Relaxed surfaces of CaCu2V2O8 (P21/c)

Miller indices refer to the conventional cell with roughly a = 6.5 Å, b = 8.6 Å, c = 12.0 Å, beta = 96.8°. A slab's termination, or an adsorbate's site, needn't be the most stable one. Unless it was free, the lattice is the bulk crystal's, which may come from another functional.

A (001) slab (4 Ca, 8 Cu, 32 O and 8 V atoms), relaxed in r2SCAN:
52
Lattice="6.5065 0 0 0 8.654 0 0 0 26.5977" pbc="T T F"
O 0.4 7.852 7.714
Ca 4.882 7.103 7.952
O 2.731 6.645 8.335
O 1.027 4.457 8.65
O 4.791 5.009 8.646
O 2.391 0.744 8.725
V 1.629 7.894 8.825
Cu 2.879 4.808 8.88
O 5.669 2.367 8.953
Cu 3.985 1.602 9.259
V 6.056 3.971 9.312
O 4.758 8.542 9.632
O 3.178 3.224 9.934
O 1.094 7.578 10.511
O 6.163 4.185 11.021
V 4.794 8.354 11.344
Cu 0.412 5.931 11.357
Cu 1.389 0.467 11.619
V 2.71 3.526 11.605
O 5.198 6.717 11.696
O 2.108 5.125 11.759
O 3.25 0.053 11.927
O 5.995 0.773 11.969
O 1.639 2.294 12.108
O 3.994 3.527 12.677
Ca 6.154 2.87 13.093
Ca 3.998 5.783 13.504
O 6.158 5.126 13.918
O 2.006 6.36 14.487
O 4.157 7.88 14.628
O 0.395 8.601 14.669
O 1.538 3.528 14.836
O 4.953 1.937 14.901
V 0.935 5.127 14.991
Cu 2.256 8.186 14.978
Cu 3.233 2.722 15.24
V 5.358 0.299 15.253
O 3.989 4.468 15.574
O 2.551 1.075 16.085
O 0.468 5.429 16.662
O 5.394 0.112 16.964
V 4.096 4.683 17.284
Cu 6.167 7.051 17.337
O 4.483 6.286 17.643
Cu 0.767 3.845 17.717
V 2.016 0.76 17.771
O 2.618 4.196 17.946
O 1.255 7.909 17.871
O 5.361 3.644 17.951
O 0.914 2.008 18.261
Ca 5.27 1.551 18.645
O 3.245 0.802 18.883

A (012) slab (12 Ca, 24 Cu, 96 O and 24 V atoms), relaxed in r2SCAN with the first 76 atoms held:
156
Lattice="6.5065 0 0 1.43 21.0526 0 0 0 31.2082" pbc="T T F"
O 3.985 15.119 11.969
Ca 6.153 2.737 12.123
O 3.992 3.515 12.22
O 2.112 5.355 12.321
O 4.707 9.392 12.437
O 2.25 10.58 12.375
Cu 6.897 6.19 12.52
V 6.788 20.443 12.52
O 1.102 7.993 12.78
O 5.909 16.872 12.932
O 4.959 0.974 13.088
Cu 3.971 11.061 13.087
O 5.194 6.724 13.194
Cu 7.612 17.69 13.194
O 5.674 11.879 13.35
O 3.975 20.758 13.502
Cu 3.256 1.508 13.761
V 4.795 8.307 13.762
O 6.876 19.359 13.845
O 2.827 18.17 13.906
O 1.535 2.343 13.96
O 6.161 4.183 14.062
Ca 3.999 4.962 14.159
O 1.091 13.632 14.313
O 3.27 8.242 14.496
Cu 1.4 8.726 14.524
V 6.073 12.968 14.632
O 3.26 11.938 14.683
V 3.453 19.558 14.691
Cu 2.961 13.828 14.756
O 4.87 14.215 14.754
O 5.998 8.86 14.886
Ca 4.714 16.588 14.921
V 0.908 3.567 14.984
O 3.992 2.704 15.095
O 1.987 4.857 15.264
O 2.702 15.591 15.407
O 6.876 16.953 15.615
O 4.707 18.913 15.593
O 2.374 20.275 15.801
O 1.659 9.955 15.945
O 6.161 12.109 16.114
V 2.738 11.246 16.225
O 4.155 5.952 16.322
Ca 6.868 19.277 16.287
O 5.283 0.598 16.454
Cu 0.685 0.985 16.453
O 0.387 2.875 16.525
V 1.623 16.307 16.517
V 4.08 1.845 16.576
Cu 2.246 6.087 16.685
O 6.883 6.571 16.713
O 2.555 1.181 16.895
Ca 6.153 9.851 17.049
O 3.992 10.629 17.146
O 2.112 12.47 17.248
O 2.25 17.695 17.302
V 5.358 6.506 17.447
Cu 6.897 13.305 17.447
O 4.707 16.507 17.363
O 1.102 15.107 17.707
O 4.479 2.934 17.858
O 4.959 8.089 18.014
Cu 3.971 18.175 18.014
Cu 6.182 3.752 18.121
O 5.194 13.839 18.121
O 5.674 18.994 18.276
O 2.545 6.82 18.428
Cu 3.256 8.622 18.688
V 4.795 15.422 18.688
O 1.397 4.232 18.833
O 5.446 5.421 18.772
O 1.535 9.458 18.887
O 6.161 11.298 18.989
Ca 3.999 12.076 19.086
O 7.598 20.747 19.24
O 3.697 2.234 8.142
O 5.913 20.689 8.346
O 5.83 4.926 8.355
Cu 4.408 3.838 8.559
O 4.44 13.581 8.62
O 3.034 16.578 8.869
O 3.223 11.07 8.967
Cu 4.327 15.304 9.077
V 4.175 0.99 9.217
O 7.535 18.297 9.278
Ca 5.403 18.701 9.359
O 1.194 6.615 9.496
V 6.166 5.958 9.674
O 4.93 7.208 9.709
V 3.702 12.451 9.727
O 3.336 4.826 9.793
Cu 3.064 6.749 9.83
V 2.28 17.575 10.039
O 5.641 1.536 10.096
Ca 4.734 9.559 10.07
O 5.452 16.442 10.09
O 2.739 0.621 10.171
Cu 0.987 1.16 10.179
O 3.422 18.798 10.402
O 2.788 8.479 10.54
O 6.917 9.822 10.66
O 2.383 13.171 10.67
O 4.907 11.839 10.758
O 1.571 2.903 10.92
O 6.143 5.049 11.145
V 2.719 4.122 11.298
O 5.64 19.799 11.428
Ca 7.031 12.117 11.497
Cu 2.136 14.884 11.458
V 1.643 9.178 11.578
O 6.726 14.478 11.607
O 1.794 16.769 11.569
V 5.535 15.727 11.672
Cu 3.704 20.079 11.745
O 1.819 20.633 11.739
O 3.257 15.23 19.47
Cu 1.372 15.786 19.463
V 6.048 20.139 19.536
O 3.427 0.335 19.601
V 2.004 5.635 19.63
O 3.282 19.097 19.641
Ca 3.122 2.696 19.711
O 5.943 16.067 19.78
Cu 2.941 20.981 19.751
V 0.928 10.691 19.91
O 4.01 9.763 20.063
O 2.075 11.91 20.289
O 5.247 2.976 20.447
O 1.263 1.643 20.537
O 3.236 4.99 20.548
O 0.859 6.333 20.668
O 1.656 17.066 20.804
Cu 2.661 13.655 21.026
O 7.415 14.193 21.036
Ca 5.418 5.255 21.138
O 4.514 13.278 21.111
O 6.131 19.425 21.119
V 2.797 18.288 21.17
Cu 0.583 8.064 21.378
O 6.817 9.987 21.415
V 6.449 2.361 21.48
O 5.223 7.605 21.499
V 3.987 8.855 21.535
O 2.453 8.198 21.713
Ca 6.183 17.165 21.851
O 4.05 17.564 21.928
V 5.979 13.823 21.99
Cu 7.262 20.558 22.133
O 0.42 3.74 22.244
O 2.042 19.279 22.344
O 5.707 1.23 22.582
Cu 5.745 10.975 22.649
O 4.323 9.887 22.853
O 5.672 15.176 22.863
O 6.458 12.579 23.065

A (10-2) slab (12 Ca, 24 Cu, 96 O and 24 V atoms), relaxed in r2SCAN:
156
Lattice="8.654 0 0 0 16.6676 0 0 0 29.036" pbc="T T F"
O 2.112 5.149 8.2
O 2.215 13.483 8.2
O 0.299 3.246 8.39
Cu 7.094 3.522 8.403
O 4.028 11.58 8.39
Cu 5.887 11.855 8.403
O 7.245 1.202 8.611
Cu 3.835 4.86 8.631
O 7.645 5.342 8.578
O 5.736 9.536 8.611
Cu 0.492 13.194 8.631
O 5.336 13.676 8.578
O 5.223 3.567 8.699
O 7.759 11.901 8.699
O 1.417 0.697 8.878
O 2.91 9.031 8.878
Ca 6.986 7.566 9.121
Ca 5.995 15.9 9.121
V 0.145 1.698 9.182
V 0.697 5.342 9.172
V 4.182 10.032 9.182
V 3.63 13.676 9.172
O 4.645 6.319 9.476
O 0.658 6.983 9.476
O 8.336 14.653 9.476
O 3.669 15.316 9.476
O 4.906 1.05 10.109
O 8.075 9.384 10.109
V 4.991 2.714 10.273
V 7.99 11.047 10.273
Ca 2.74 0.363 10.723
Ca 1.587 8.697 10.723
O 3.419 3.129 10.783
O 0.971 4.621 10.778
O 0.908 11.462 10.783
O 3.356 12.954 10.778
O 0.106 2.001 10.904
O 4.221 10.335 10.904
V 4.706 6.627 11.17
V 8.275 14.961 11.17
O 6.306 7.241 11.287
O 6.675 15.575 11.287
O 6.234 3.147 11.363
O 6.747 11.481 11.363
Cu 8.126 3.655 11.522
Cu 4.855 11.989 11.522
O 3.546 7.782 11.651
O 0.781 16.116 11.651
Cu 2.624 4.519 11.826
Cu 1.703 12.853 11.826
O 4.425 5.217 12.091
O 8.556 13.551 12.091
O 0.193 7.489 12.336
O 4.134 15.823 12.336
Cu 7.12 8.302 12.602
Cu 5.862 16.635 12.602
O 2.303 1.329 12.818
O 2.024 9.663 12.818
Cu 0.423 0.915 12.92
O 7.733 4.959 12.872
Cu 3.905 9.249 12.92
O 5.248 13.293 12.872
O 1.858 5.457 13.296
O 2.469 13.791 13.296
V 0.269 6.122 13.37
V 4.058 14.456 13.37
O 5.109 1.457 13.466
O 7.872 9.791 13.466
Ca 5.772 3.849 13.601
O 5.462 8.331 13.587
Ca 7.209 12.183 13.601
O 7.519 16.665 13.587
V 3.484 1.671 13.99
V 0.843 10.004 13.99
O 0.026 2.423 14.066
O 4.301 10.757 14.066
O 3.486 3.318 14.262
O 0.841 11.652 14.262
O 5.168 5.729 14.77
O 7.813 14.063 14.77
O 8.628 6.625 14.966
V 5.17 7.377 15.041
O 4.353 14.959 14.966
V 7.811 15.711 15.041
O 3.192 0.716 15.445
Ca 2.882 5.198 15.431
O 1.135 9.05 15.445
Ca 1.445 13.532 15.431
O 3.545 7.59 15.566
O 0.782 15.924 15.566
V 8.385 2.926 15.662
O 6.796 3.59 15.736
V 4.596 11.259 15.662
O 6.185 11.924 15.736
Cu 8.231 8.133 16.112
Cu 4.75 16.467 16.112
O 0.921 4.088 16.16
O 6.351 7.719 16.214
O 3.406 12.422 16.16
O 6.63 16.052 16.214
Cu 1.535 0.746 16.43
Cu 2.793 9.08 16.43
O 8.461 1.559 16.696
O 4.52 9.893 16.696
O 4.229 3.831 16.941
O 0.098 12.165 16.941
Cu 6.03 4.529 17.206
Cu 6.951 12.862 17.206
O 5.108 1.265 17.381
O 7.873 9.599 17.381
Cu 0.528 5.393 17.51
Cu 3.799 13.727 17.51
O 2.348 1.807 17.744
O 2.42 5.901 17.669
O 1.979 10.141 17.744
O 1.907 14.235 17.669
V 3.948 2.421 17.862
V 0.379 10.754 17.862
O 8.548 7.046 18.128
O 4.433 15.38 18.128
O 5.235 5.919 18.248
O 7.746 14.253 18.248
Ca 7.067 0.351 18.309
O 7.683 4.427 18.254
Ca 5.914 8.685 18.309
O 5.299 12.761 18.254
V 3.663 6.334 18.759
V 0.664 14.668 18.759
O 3.748 7.998 18.923
O 0.579 16.331 18.923
O 7.996 2.065 19.556
O 4.009 2.728 19.556
O 4.985 10.399 19.556
O 0.318 11.062 19.556
Ca 1.668 1.481 19.911
V 7.957 3.706 19.86
V 8.509 7.35 19.851
Ca 2.659 9.815 19.911
V 5.024 12.04 19.86
V 4.472 15.684 19.851
O 5.744 0.017 20.154
O 7.237 8.35 20.154
O 3.432 5.48 20.333
O 0.895 13.814 20.333
Cu 4.819 4.188 20.401
O 1.409 7.846 20.421
Cu 8.162 12.521 20.401
O 2.918 16.179 20.421
O 1.009 3.706 20.454
O 3.318 12.04 20.454
Cu 1.56 5.526 20.629
O 8.355 5.801 20.642
Cu 2.767 13.86 20.629
O 4.626 14.135 20.642
O 6.542 3.899 20.832
O 6.439 12.233 20.832

A (111) slab (12 Ca, 24 Cu, 96 O and 24 V atoms), relaxed in r2SCAN:
156
Lattice="10.8271 0 0 4.7694 13.5604 0 0 0 28.5531" pbc="T T F"
O 8.435 5.986 7.395
O 5.322 12.196 7.733
O 6.222 7.801 7.81
O 12.01 8.18 7.814
O 8.756 8.697 7.78
Ca 6.158 10.208 7.78
O 6.396 3.432 8.044
Cu 9.948 5.308 8.116
O 1.268 1.265 8.21
V 7.823 7.335 8.259
O 11.74 5.492 8.54
O 4.648 0.371 8.735
Cu 9.315 10.117 8.75
V 5.24 13.521 8.795
Cu 4.726 7.451 8.936
O 4.45 9.394 8.952
O 3.824 3.439 9.113
O 9.599 3.799 9.146
V 12.223 7.199 9.059
Ca 8.02 2.116 9.212
Cu 2.232 4.355 9.173
O 9.628 0.399 9.268
V 5.477 3.952 9.291
O 5.511 5.728 9.461
O 7.594 10.399 9.525
O 3.035 7.003 9.615
O 10.313 11.357 9.62
V 10.257 13.163 9.902
O 7.116 0.214 9.981
O 7.919 7.017 9.951
O 12.819 10.172 10.001
Ca 2.925 1.422 10.163
O 6.231 13.204 10.217
V 3.631 10.105 10.311
O 1.303 3.213 10.367
O 11.33 7.732 10.433
O 6.338 3.193 10.604
Cu 13.472 12.935 10.609
V 10.477 3.631 10.653
O 4.126 11.704 10.816
Cu 11.128 10.103 10.863
Cu 6.507 6.112 11.045
O 4.685 0.09 11.297
V 7.803 10.145 11.257
O 9.621 2.446 11.514
O 10.452 5.101 11.479
O 9.392 9.539 11.519
O 3.946 9.052 11.606
Cu 5.778 12.248 11.728
Ca 9.508 7.245 11.765
O 6.679 9.016 11.824
O 4.04 3.2 12.042
O 7.604 11.619 12.056
O 5.042 5.783 12.241
Ca 13.071 7.667 12.174
Cu 5.843 2.612 12.347
O 12.672 12.381 12.315
O 2.226 1.073 12.444
O 7.805 5.85 12.411
O 2.293 5.39 12.469
O 11.976 9.729 12.547
V 3.851 4.706 12.815
Cu 5.19 8.818 13.015
Cu 8.984 1.862 13.241
O 7.547 3.158 13.197
Cu 11.453 4.927 13.262
V 12.05 11.23 13.379
Ca 8.74 13.25 13.44
O 11.216 7.122 13.479
O 5.379 11.725 13.522
O 10.621 0.986 13.666
V 8.097 4.755 13.683
O 5.456 1.461 13.813
V 1.412 1.562 13.8
O 10.445 11.663 13.904
O 1.441 3.322 14.023
O 3.734 8.033 14.028
O 9.736 4.677 14.125
O 8.826 7.853 14.432
O 4 4.497 14.529
O 6.292 9.208 14.533
O 8.116 0.868 14.652
O 13.105 11.069 14.743
V 6.322 10.968 14.756
V 10.464 7.775 14.874
O 7.94 11.544 14.89
O 2.356 0.805 15.034
O 7.345 5.408 15.077
Ca 14.591 12.84 15.116
V 6.511 1.3 15.178
Cu 7.109 7.605 15.296
Cu 9.578 10.669 15.316
O 11.015 9.372 15.359
Cu 2.543 3.712 15.542
V 3.883 7.825 15.742
O 6.585 2.8 16.01
O 10.756 6.681 16.146
O 5.441 7.141 16.089
O 5.508 11.458 16.112
O 5.888 0.148 16.241
Cu 12.719 9.918 16.209
O 2.692 6.748 16.316
Ca 5.49 4.864 16.382
O 10.957 0.911 16.5
O 3.695 9.33 16.514
O 11.882 3.515 16.733
Cu 1.956 0.282 16.828
Ca 9.054 5.285 16.792
O 9.169 2.991 17.038
O 3.788 3.478 16.95
O 8.941 10.084 17.043
O 8.109 7.429 17.078
V 10.758 2.385 17.299
O 13.877 12.442 17.26
Cu 12.054 6.419 17.512
O 3.608 0.826 17.741
Cu 7.433 2.428 17.694
V 8.084 8.9 17.904
Cu 9.859 13.156 17.947
O 12.223 9.337 17.952
O 7.231 4.798 18.123
V 4.103 2.425 18.245
O 6.431 9.318 18.189
O 6.273 12.887 18.339
Ca 4.809 11.108 18.393
O 5.742 2.358 18.555
O 10.642 5.513 18.606
O 11.445 12.316 18.575
V 13.074 12.928 18.654
O 8.248 1.174 18.937
O 4.699 5.527 18.941
O 10.967 2.131 19.031
O 13.05 6.803 19.095
V 13.084 8.578 19.266
Ca 10.541 10.414 19.344
O 8.934 12.132 19.288
Cu 5.502 8.175 19.383
O 8.962 8.732 19.411
O 3.91 9.092 19.443
V 6.338 5.332 19.497
O 3.283 3.136 19.604
Cu 3.008 5.08 19.621
Cu 9.246 2.413 19.807
O 13.913 12.159 19.821
V 7.264 12.571 19.761
O 6.821 7.038 20.015
V 10.738 5.195 20.298
O 6.467 11.267 20.347
Cu 8.613 7.222 20.44
O 12.165 9.099 20.512
O 6.551 4.351 20.742
O 12.339 4.731 20.747
O 2.412 0.335 20.823
Ca 1.575 2.323 20.776
O 9.807 3.831 20.777
O 10.126 6.544 21.162
